Relaxed point defects in Sm2SeS2 (Immm)

Each is one defect in a periodic cell, named by the atoms that it adds and removes. Nearby atoms may have rearranged, and its site needn't be the most stable one. Unless it was free, the lattice is the bulk crystal's, which may come from another functional.

Sm in place of one S atom (S19Se10Sm21, charge +1), relaxed in r2SCAN+rVV10:
50
Lattice="-4.1227 10.9258 0 -6.1841 -8.1943 -6.4994 -10.3069 -2.7314 6.4994" pbc="T T T"
Sm -10.266 -2.706 -4.501
Sm -6.158 -2.732 -4.503
Sm -10.265 2.722 -4.413
S -6.159 -5.469 -3.977
S -10.283 -5.45 -3.999
S -10.254 0.015 -3.906
S -6.17 0.019 -3.904
S -12.349 -8.175 -2.557
S -12.339 -2.748 -2.642
S -8.203 -2.705 -2.626
S -4.109 -2.73 -2.632
S -12.183 2.742 -2.276
Sm -12.368 -5.443 -2.189
Sm -8.239 -5.408 -2.156
Sm -8.183 5.535 -2.152
Sm -8.167 -0.063 -2.067
Sm -16.483 -0.011 -2.098
Sm -12.356 -0.045 -2.124
Sm -4.09 -0.012 -2.04
Se -14.432 -5.437 -0.117
Se -10.337 -5.4 -0.093
Se -6.141 5.454 -0.09
Se -10.273 5.662 -0.064
Se -10.278 -0.203 0
Se -14.416 -0.09 -0.013
Se -18.534 -0.048 0.027
Se -6.125 0.021 0.045
Se -2.021 -0.011 0.058
Sm -10.432 2.736 0.081
Sm -12.37 -5.482 1.98
Sm -16.42 -0.031 2.013
Sm -8.222 5.529 2.048
Sm -12.386 -0.11 2.13
Sm -8.221 -0.025 2.131
Sm -4.058 0.01 2.131
Sm -12.42 5.533 2.064
S -12.27 2.722 2.229
S -8.404 2.751 2.223
S -8.256 -2.72 2.535
S -16.489 2.681 2.489
S -12.36 -2.792 2.571
S -8.218 8.233 2.563
S -14.446 5.444 3.881
S -10.32 5.472 3.872
S -14.425 -0.004 3.95
S -10.319 -0.011 3.955
Sm -14.407 2.731 4.347
Sm -10.297 2.734 4.333
Sm -10.285 -2.745 4.444
Se -12.341 2.799 6.39

Sm in place of one S atom (S19Se10Sm21, charge +3), relaxed in r2SCAN+rVV10:
50
Lattice="-4.1227 10.9258 0 -6.1841 -8.1943 -6.4994 -10.3069 -2.7314 6.4994" pbc="T T T"
Sm -10.272 -2.681 -4.529
Sm -6.154 -2.724 -4.514
Sm -10.279 2.727 -4.416
S -6.162 -5.465 -3.98
S -10.285 -5.45 -4.014
S -10.272 0.022 -3.906
S -6.151 0.021 -3.912
S -12.355 -2.758 -2.658
S -8.22 -2.69 -2.644
S -4.112 -2.745 -2.633
S -12.347 -8.174 -2.546
S -12.18 2.739 -2.25
Sm -8.268 -5.359 -2.193
Sm -8.19 5.522 -2.187
Sm -12.335 -5.454 -2.142
Sm -12.378 -0.081 -2.116
Sm -8.16 -0.039 -2.112
Sm -16.477 -0.015 -2.036
Sm -4.098 -0.035 -2.04
Se -14.422 -5.428 -0.124
Se -10.31 -5.377 -0.089
Se -6.167 5.424 -0.093
Se -10.302 5.602 -0.062
Se -14.394 -0.124 -0.003
Se -10.288 -0.139 -0.003
Se -18.528 -0.027 0.05
Se -6.152 0.013 0.035
Se -2.035 -0.037 0.075
Sm -10.424 2.738 0.069
Sm -12.367 -5.489 1.989
Sm -16.406 -0.029 2.023
Sm -8.193 5.566 2.027
Sm -12.396 -0.149 2.136
Sm -8.185 -0.068 2.127
Sm -4.105 0.022 2.079
Sm -12.435 5.571 2.062
S -12.256 2.713 2.216
S -8.4 2.745 2.202
S -16.482 2.682 2.492
S -12.341 -2.798 2.606
S -8.246 -2.724 2.599
S -8.222 8.246 2.569
S -10.295 5.479 3.839
S -10.297 -0.004 3.937
S -14.424 5.433 3.882
S -14.405 -0.008 3.959
Sm -10.298 2.749 4.347
Sm -14.435 2.725 4.364
Sm -10.296 -2.741 4.49
Se -12.346 2.811 6.381

Sm in place of one S atom (S19Se10Sm21, charge +5), loosely relaxed in r2SCAN+rVV10:
50
Lattice="-4.1227 10.9258 0 -6.1841 -8.1943 -6.4994 -10.3069 -2.7314 6.4994" pbc="T T T"
Sm -6.149 -2.731 -4.596
Sm -10.402 2.716 -4.611
Sm -10.273 -2.716 -4.55
S -10.254 -5.472 -4.021
S -6.045 -5.537 -3.93
S -10.123 0.058 -3.864
S -6.259 0.07 -3.906
S -12.315 -2.765 -2.661
S -8.173 -2.835 -2.691
S -4.138 -2.603 -2.686
S -12.331 -8.166 -2.532
S -12.036 2.694 -2.268
Sm -8.241 -5.474 -2.187
Sm -12.294 -5.451 -2.129
Sm -12.311 -0.097 -2.145
Sm -16.457 -0.006 -2.081
Sm -4.155 0.07 -2.067
Sm -8.198 5.82 -2.078
Sm -8.14 -0.346 -2.02
Se -14.406 -5.381 -0.141
Se -10.276 -5.439 -0.09
Se -14.32 -0.014 -0.051
Se -6.188 5.405 -0.063
Se -10.262 -0.106 0.019
Se -2.088 -0.051 0.011
Se -18.527 -0.031 0.045
Se -6.168 0.045 0.047
Se -10.304 5.556 -0.032
Sm -10.581 2.725 0.277
Sm -16.297 -0.005 1.862
Sm -12.349 -5.49 1.953
Sm -4.148 0.012 2.074
Sm -12.448 5.6 2.097
Sm -8.201 5.555 2.074
Sm -12.373 -0.174 2.154
Sm -8.194 -0.041 2.178
S -8.452 2.75 2.187
S -12.333 2.725 2.3
S -12.366 -2.796 2.585
S -8.237 -2.705 2.589
S -16.594 2.659 2.555
S -8.182 8.244 2.567
S -14.433 0.031 3.902
S -14.459 5.439 3.884
S -10.306 5.488 3.867
S -10.308 0.003 3.963
Sm -10.306 -2.739 4.437
Sm -14.479 2.739 4.376
Sm -10.302 2.762 4.373
Se -12.363 2.741 6.374

Sm in place of one S atom (S19Se10Sm21, charge +2, atomic moments summing to 0.5 μB), relaxed in r2SCAN+rVV10:
50
Lattice="-4.1227 10.9258 0 -6.1841 -8.1943 -6.4994 -10.3069 -2.7314 6.4994" pbc="T T T"
Sm -10.271 -2.695 -4.502
Sm -6.158 -2.731 -4.505
Sm -10.27 2.725 -4.413
S -6.153 -5.468 -3.974
S -10.282 -5.449 -4
S -10.254 0.02 -3.907
S -6.155 0.019 -3.905
S -12.349 -2.75 -2.652
S -12.349 -8.173 -2.558
S -8.208 -2.708 -2.633
S -4.108 -2.735 -2.63
S -12.19 2.737 -2.284
Sm -12.356 -5.445 -2.17
Sm -8.246 -5.404 -2.162
Sm -8.189 5.53 -2.164
Sm -12.357 -0.053 -2.116
Sm -8.161 -0.062 -2.091
Sm -16.479 -0.006 -2.067
Sm -4.094 -0.023 -2.035
Se -14.43 -5.438 -0.12
Se -10.33 -5.385 -0.09
Se -6.153 5.436 -0.088
Se -10.288 5.65 -0.059
Se -10.284 -0.185 -0.001
Se -14.409 -0.105 -0.009
Se -18.53 -0.036 0.037
Se -6.135 0.024 0.037
Se -2.028 -0.023 0.067
Sm -10.415 2.737 0.063
Sm -12.37 -5.491 1.982
Sm -16.414 -0.03 2.018
Sm -8.212 5.538 2.035
Sm -12.429 5.565 2.045
Sm -12.397 -0.145 2.115
Sm -8.205 -0.035 2.111
Sm -4.076 0.015 2.114
S -12.262 2.714 2.218
S -8.402 2.748 2.232
S -16.485 2.681 2.498
S -12.349 -2.8 2.593
S -8.257 -2.719 2.577
S -8.224 8.236 2.57
S -10.315 5.479 3.848
S -14.405 -0.002 3.949
S -10.312 -0.002 3.932
S -14.424 5.438 3.873
Sm -10.303 2.749 4.345
Sm -14.431 2.729 4.366
Sm -10.293 -2.737 4.473
Se -12.347 2.802 6.389

Sm in place of one S atom (S19Se10Sm21, charge +4, atomic moments summing to 0.3 μB), relaxed in r2SCAN+rVV10:
50
Lattice="-4.1227 10.9258 0 -6.1841 -8.1943 -6.4994 -10.3069 -2.7314 6.4994" pbc="T T T"
Sm -6.154 -2.724 -4.551
Sm -10.277 -2.695 -4.542
Sm -10.326 2.729 -4.491
S -10.274 -5.455 -4.015
S -6.127 -5.482 -3.969
S -10.218 0.034 -3.897
S -6.183 0.037 -3.914
S -12.341 -2.76 -2.664
S -8.204 -2.742 -2.658
S -4.123 -2.695 -2.65
S -12.34 -8.168 -2.537
S -12.126 2.721 -2.258
Sm -8.261 -5.405 -2.186
Sm -8.196 5.642 -2.154
Sm -12.32 -5.449 -2.134
Sm -8.153 -0.163 -2.087
Sm -12.35 -0.089 -2.129
Sm -16.468 -0.009 -2.055
Sm -4.114 0.004 -2.044
Se -14.417 -5.404 -0.131
Se -10.297 -5.393 -0.088
Se -6.179 5.421 -0.085
Se -10.301 5.584 -0.056
Se -14.362 -0.078 -0.019
Se -10.272 -0.124 0.005
Se -6.16 0.034 0.037
Se -18.524 -0.03 0.053
Se -2.048 -0.048 0.06
Sm -10.494 2.734 0.173
Sm -16.351 -0.024 1.95
Sm -12.359 -5.492 1.972
Sm -8.2 5.564 2.043
Sm -12.384 -0.172 2.146
Sm -4.124 0.022 2.083
Sm -12.439 5.582 2.073
Sm -8.185 -0.062 2.151
S -12.287 2.714 2.245
S -8.424 2.745 2.196
S -16.527 2.67 2.51
S -12.348 -2.805 2.604
S -8.242 -2.721 2.6
S -8.207 8.246 2.571
S -10.3 5.486 3.849
S -14.413 0.004 3.937
S -10.3 0.001 3.948
S -14.437 5.435 3.88
Sm -14.455 2.729 4.367
Sm -10.299 2.757 4.361
Sm -10.298 -2.741 4.474
Se -12.356 2.771 6.376

Sm in place of one Se atom (S20Se9Sm21, charge +1, atomic moments summing to 1 μB), relaxed in r2SCAN+rVV10:
50
Lattice="-4.1227 10.9258 0 -6.1841 -8.1943 -6.4994 -10.3069 -2.7314 6.4994" pbc="T T T"
Sm -10.29 -2.704 -4.491
Sm -6.181 -2.713 -4.465
Sm -10.309 2.74 -4.358
S -10.275 -5.463 -3.948
S -6.181 -5.443 -3.935
S -10.301 0.004 -3.89
S -6.178 0.021 -3.898
S -12.393 -2.731 -2.67
S -8.237 -2.699 -2.589
S -4.137 -2.689 -2.584
S -12.371 -8.163 -2.515
S -12.255 2.741 -2.293
S -8.346 2.751 -2.3
Sm -12.387 -5.417 -2.145
Sm -8.261 -5.383 -2.088
Sm -12.394 -0.041 -2.064
Sm -8.225 5.549 -2.093
Sm -16.501 0 -2.028
Sm -8.208 -0.02 -2.047
Sm -4.117 0.015 -2.016
Se -14.442 -5.382 -0.075
Se -10.36 -5.314 -0.068
Se -6.126 5.529 -0.066
Se -10.312 -0.117 0.031
Sm -10.309 2.907 -0.011
Se -14.457 -0.062 0.058
Se -18.563 -0.008 0.082
Se -6.157 -0.05 0.072
Se -2.046 -0.007 0.08
Sm -12.376 -5.434 2.027
Sm -12.401 5.541 2.013
Sm -8.231 5.541 1.979
Sm -12.394 -0.037 2.131
Sm -8.233 -0.016 2.131
Sm -16.509 0.007 2.156
Sm -4.102 0.019 2.154
S -12.265 2.745 2.292
S -8.359 2.759 2.286
S -16.516 2.742 2.539
S -12.369 -2.735 2.62
S -8.249 -2.705 2.596
S -8.261 8.237 2.594
S -10.305 5.499 3.84
S -14.408 5.469 3.868
S -14.432 0.024 3.993
S -10.31 0.02 3.976
Sm -14.409 2.769 4.343
Sm -10.303 2.779 4.36
Sm -10.304 -2.727 4.466
Se -12.349 2.79 6.417

Sm in place of one Se atom (S20Se9Sm21, charge +3), relaxed in r2SCAN+rVV10:
50
Lattice="-4.1227 10.9258 0 -6.1841 -8.1943 -6.4994 -10.3069 -2.7314 6.4994" pbc="T T T"
Sm -10.285 -2.681 -4.514
Sm -6.174 -2.707 -4.499
Sm -10.303 2.738 -4.35
S -10.286 -5.45 -3.973
S -6.19 -5.438 -3.904
S -10.306 0.01 -3.869
S -6.171 0.034 -3.892
S -12.395 -2.751 -2.668
S -8.237 -2.702 -2.617
S -4.138 -2.67 -2.608
S -12.367 -8.171 -2.497
S -12.226 2.745 -2.219
S -8.386 2.764 -2.223
Sm -12.375 -5.445 -2.129
Sm -8.307 -5.353 -2.133
Sm -12.417 -0.084 -2.067
Sm -8.172 -0.053 -2.071
Sm -8.2 5.599 -2.135
Sm -16.503 -0.015 -1.996
Sm -4.108 0.022 -1.999
Se -14.438 -5.379 -0.102
Se -10.334 -5.287 -0.074
Se -6.164 5.52 -0.07
Se -10.304 -0.082 0.032
Sm -10.312 2.779 -0.002
Se -14.444 -0.079 0.064
Se -6.161 -0.07 0.073
Se -18.558 -0.013 0.103
Se -2.05 -0.013 0.106
Sm -12.387 -5.428 2.011
Sm -12.444 5.577 2.04
Sm -8.199 5.595 2.01
Sm -16.485 0.003 2.129
Sm -4.123 0.03 2.129
Sm -12.408 -0.086 2.158
Sm -8.194 -0.051 2.159
S -12.232 2.75 2.221
S -8.379 2.774 2.218
S -16.526 2.74 2.535
S -12.358 -2.746 2.639
S -8.251 -2.708 2.622
S -8.254 8.257 2.608
S -10.306 5.495 3.792
S -14.415 5.468 3.862
S -14.421 0.042 3.987
S -10.301 0.023 3.968
Sm -10.31 2.775 4.349
Sm -14.432 2.773 4.363
Sm -10.309 -2.714 4.508
Se -12.357 2.802 6.397

Sm in place of one Se atom (S20Se9Sm21, charge +5), relaxed in r2SCAN+rVV10:
50
Lattice="-4.1227 10.9258 0 -6.1841 -8.1943 -6.4994 -10.3069 -2.7314 6.4994" pbc="T T T"
Se -8.223 -2.965 -6.458
Sm -10.295 2.341 -4.827
Sm -6.196 -2.501 -4.519
Sm -10.251 -2.893 -4.38
S -10.26 -0.184 -4.069
S -6.236 0.075 -4.071
S -10.259 -5.526 -3.837
S -8.416 2.794 -2.874
S -12.191 2.708 -2.836
S -12.34 -8.239 -2.741
S -12.372 -2.779 -2.57
S -8.023 -2.875 -2.368
S -4.348 -2.867 -2.388
Sm -16.471 -0.026 -2.266
Sm -4.083 0.104 -2.263
Sm -12.361 -0.04 -2.199
Sm -8.295 0.126 -2.184
Sm -12.42 -5.564 -2.044
Sm -8.419 -5.685 -1.878
Sm -8.021 5.295 -1.899
Se -18.55 0.069 -0.268
Se -10.32 0.042 -0.164
Se -14.436 0.102 -0.218
Se -2.058 0.066 -0.223
Sm -6.183 -2.795 -0.088
Se -6.175 0.105 -0.135
S -10.286 5.374 -0.081
Se -14.461 -5.683 0.048
Se -10.354 -5.682 0.059
Se -6.105 5.206 0.06
Sm -16.507 0.084 1.846
Sm -12.395 -0.031 1.9
Sm -8.298 0.04 1.99
Sm -4.046 0.052 1.96
Sm -12.411 -5.535 2.108
S -8.104 -2.79 2.102
Sm -12.364 5.301 2.114
Sm -8.211 5.328 2.121
S -8.348 8.154 2.112
S -12.419 -2.799 2.378
S -12.355 2.648 2.546
S -16.52 2.721 2.625
S -8.244 2.679 2.554
S -14.476 0.002 3.746
S -10.324 -0.063 3.775
S -14.404 5.428 3.908
S -10.29 5.403 3.908
Sm -10.313 -2.748 4.179
Sm -10.312 2.642 4.413
Sm -14.371 2.673 4.427

Sm in place of one Se atom (S20Se9Sm21, charge -1), relaxed in r2SCAN+rVV10:
50
Lattice="-4.1227 10.9258 0 -6.1841 -8.1943 -6.4994 -10.3069 -2.7314 6.4994" pbc="T T T"
Sm -10.281 -2.703 -4.481
Sm -6.186 -2.709 -4.46
Sm -10.307 2.757 -4.347
S -10.275 -5.463 -3.967
S -6.17 -5.437 -3.949
S -10.307 0.015 -3.912
S -6.165 0.011 -3.914
S -12.371 -2.731 -2.643
S -8.228 -2.692 -2.557
S -4.151 -2.699 -2.557
S -12.375 -8.172 -2.516
S -12.24 2.749 -2.28
S -8.358 2.764 -2.278
Sm -12.408 -5.416 -2.17
Sm -8.266 -5.378 -2.108
Sm -12.386 -0.022 -2.052
Sm -8.194 5.535 -2.102
Sm -16.51 0.009 -2.04
Sm -8.222 0.011 -2.047
Sm -4.105 0.02 -2.035
Se -14.446 -5.362 -0.07
Se -10.361 -5.37 -0.07
Se -6.103 5.512 -0.064
Se -10.297 -0.204 0.039
Sm -10.327 2.834 -0.005
Se -18.576 0.016 0.076
Se -14.478 -0.045 0.058
Se -6.152 -0.02 0.072
Se -2.041 -0.027 0.074
Sm -12.389 -5.434 2.031
Sm -12.417 5.53 2.046
Sm -8.205 5.537 1.985
Sm -12.399 -0.004 2.126
Sm -8.259 0.017 2.146
Sm -16.551 0.006 2.204
Sm -4.089 0.014 2.178
S -8.372 2.786 2.248
S -12.263 2.75 2.279
S -16.481 2.747 2.501
S -12.363 -2.732 2.585
S -8.252 -2.706 2.561
S -8.266 8.235 2.591
S -14.427 5.48 3.902
S -10.301 5.503 3.855
S -14.458 0.015 4.027
S -10.324 0.029 4
Sm -14.368 2.76 4.31
Sm -10.288 2.776 4.341
Sm -10.307 -2.72 4.442
Se -12.336 2.77 6.419

Sm in place of one Se atom (S20Se9Sm21, charge -3), loosely relaxed in r2SCAN+rVV10:
50
Lattice="-4.1227 10.9258 0 -6.1841 -8.1943 -6.4994 -10.3069 -2.7314 6.4994" pbc="T T T"
Sm -10.298 -2.728 -4.462
Sm -6.188 -2.75 -4.407
Sm -10.311 2.753 -4.402
S -6.178 -5.463 -4.176
S -10.387 -5.454 -4.031
S -10.304 0.003 -3.98
S -6.159 -0.002 -3.98
S -12.366 -8.198 -2.536
S -12.277 -2.739 -2.478
S -8.229 -2.731 -2.514
S -4.169 -2.721 -2.493
S -12.329 2.72 -2.488
S -8.271 2.711 -2.51
Sm -8.146 5.47 -2.269
Sm -8.328 -5.472 -2.224
Sm -12.371 -5.47 -2.053
Sm -16.487 -0.022 -2.111
Sm -12.376 0.006 -2.126
Sm -8.228 -0.013 -2.114
Sm -4.095 -0.014 -2.107
Se -14.451 -5.465 0.002
Se -10.377 -5.46 0.001
Se -18.55 -0.001 -0.006
Se -14.429 -0.026 -0.016
Se -10.305 0.019 -0.005
Se -6.177 -0.014 -0.009
Se -2.055 0.019 -0.003
Sm -10.286 5.469 -0.041
Se -6.138 5.473 -0.02
Sm -12.393 -5.461 2.089
Sm -16.518 -0.001 2.103
Sm -12.389 0.015 2.088
Sm -8.254 0.013 2.094
Sm -4.103 0.001 2.116
Sm -12.449 5.456 2.173
Sm -8.168 5.474 2.255
S -16.375 2.727 2.41
S -12.332 -2.714 2.512
S -8.215 -2.711 2.492
S -12.315 2.723 2.483
S -8.265 2.732 2.503
S -8.277 8.208 2.481
S -14.457 -0.013 3.971
S -10.323 0.001 3.961
S -14.51 5.468 4.047
S -10.315 5.461 4.145
Sm -10.272 -2.734 4.38
Sm -14.4 2.737 4.394
Sm -10.298 2.747 4.402
Se -12.351 2.727 6.485

Sm in place of one Se atom (S20Se9Sm21, charge +2, atomic moments summing to 0.5 μB), relaxed in r2SCAN+rVV10:
50
Lattice="-4.1227 10.9258 0 -6.1841 -8.1943 -6.4994 -10.3069 -2.7314 6.4994" pbc="T T T"
Sm -10.275 -2.691 -4.496
Sm -6.179 -2.722 -4.474
Sm -10.303 2.737 -4.352
S -10.282 -5.459 -3.956
S -6.187 -5.447 -3.874
S -10.304 0.007 -3.868
S -6.174 0.024 -3.889
S -12.392 -2.741 -2.67
S -8.234 -2.703 -2.586
S -4.138 -2.683 -2.588
S -12.372 -8.171 -2.507
S -12.24 2.743 -2.259
S -8.37 2.756 -2.26
Sm -12.388 -5.431 -2.137
Sm -8.305 -5.369 -2.084
Sm -12.411 -0.065 -2.058
Sm -8.185 -0.039 -2.052
Sm -8.192 5.57 -2.088
Sm -16.504 -0.018 -2.024
Sm -4.108 0.018 -2.007
Se -14.45 -5.377 -0.084
Se -10.385 -5.281 -0.07
Se -6.108 5.539 -0.065
Se -10.306 -0.059 0.03
Sm -10.311 2.881 -0.006
Se -14.46 -0.083 0.06
Se -6.152 -0.062 0.072
Se -18.56 -0.02 0.087
Se -2.045 -0.009 0.094
Sm -12.392 -5.438 2.02
Sm -12.447 5.555 1.996
Sm -8.192 5.565 1.971
Sm -12.404 -0.064 2.137
Sm -16.5 0.003 2.139
Sm -8.21 -0.038 2.14
Sm -4.114 0.025 2.141
S -12.244 2.743 2.253
S -8.368 2.766 2.25
S -16.518 2.736 2.54
S -12.365 -2.743 2.627
S -8.254 -2.711 2.6
S -8.249 8.246 2.599
S -10.31 5.494 3.764
S -14.412 5.472 3.856
S -14.425 0.035 3.983
S -10.305 0.023 3.963
Sm -14.416 2.774 4.357
Sm -10.307 2.779 4.352
Sm -10.309 -2.717 4.485
Se -12.344 2.787 6.409

Sm in place of one Se atom (S20Se9Sm21, charge +4, atomic moments summing to 0.3 μB), loosely relaxed in r2SCAN+rVV10:
50
Lattice="-4.1227 10.9258 0 -6.1841 -8.1943 -6.4994 -10.3069 -2.7314 6.4994" pbc="T T T"
Se -8.23 -2.991 -6.45
Sm -10.297 2.527 -4.718
Sm -10.298 -2.824 -4.418
Sm -6.188 -2.703 -4.443
S -10.291 -0.094 -4.114
S -6.207 -0.042 -4.102
S -10.263 -5.479 -3.857
S -12.352 -8.207 -2.756
S -12.268 2.702 -2.793
S -8.329 2.714 -2.814
S -12.384 -2.753 -2.579
S -8.075 -2.835 -2.33
S -4.286 -2.846 -2.333
Sm -4.081 0.045 -2.282
Sm -16.485 0.009 -2.249
Sm -12.372 -0.019 -2.226
Sm -8.285 0.043 -2.237
Sm -8.333 -5.642 -1.958
Sm -12.402 -5.534 -2.041
Sm -8.126 5.286 -1.982
Se -18.55 0.113 -0.232
Se -14.434 0.094 -0.212
Se -10.322 0.061 -0.187
Se -2.046 0.094 -0.216
Sm -6.164 -2.776 -0.08
Se -6.177 0.113 -0.148
Se -10.318 -5.649 0.028
Se -6.152 5.215 0.02
S -10.303 5.404 -0.022
Se -14.452 -5.722 0.052
Sm -16.494 -0.004 1.873
Sm -12.378 -0.048 1.894
Sm -4.058 0.09 1.945
Sm -8.307 0.042 1.963
Sm -12.369 -5.565 2.088
S -8.099 -2.788 2.117
Sm -12.365 5.295 2.102
Sm -8.228 5.328 2.099
S -8.373 8.17 2.114
S -12.384 -2.82 2.379
S -12.353 2.635 2.552
S -16.523 2.68 2.604
S -8.251 2.679 2.571
S -14.452 -0.036 3.743
S -10.316 -0.058 3.771
S -14.402 5.411 3.92
S -10.297 5.426 3.92
Sm -10.295 -2.753 4.206
Sm -14.392 2.646 4.416
Sm -10.317 2.656 4.433
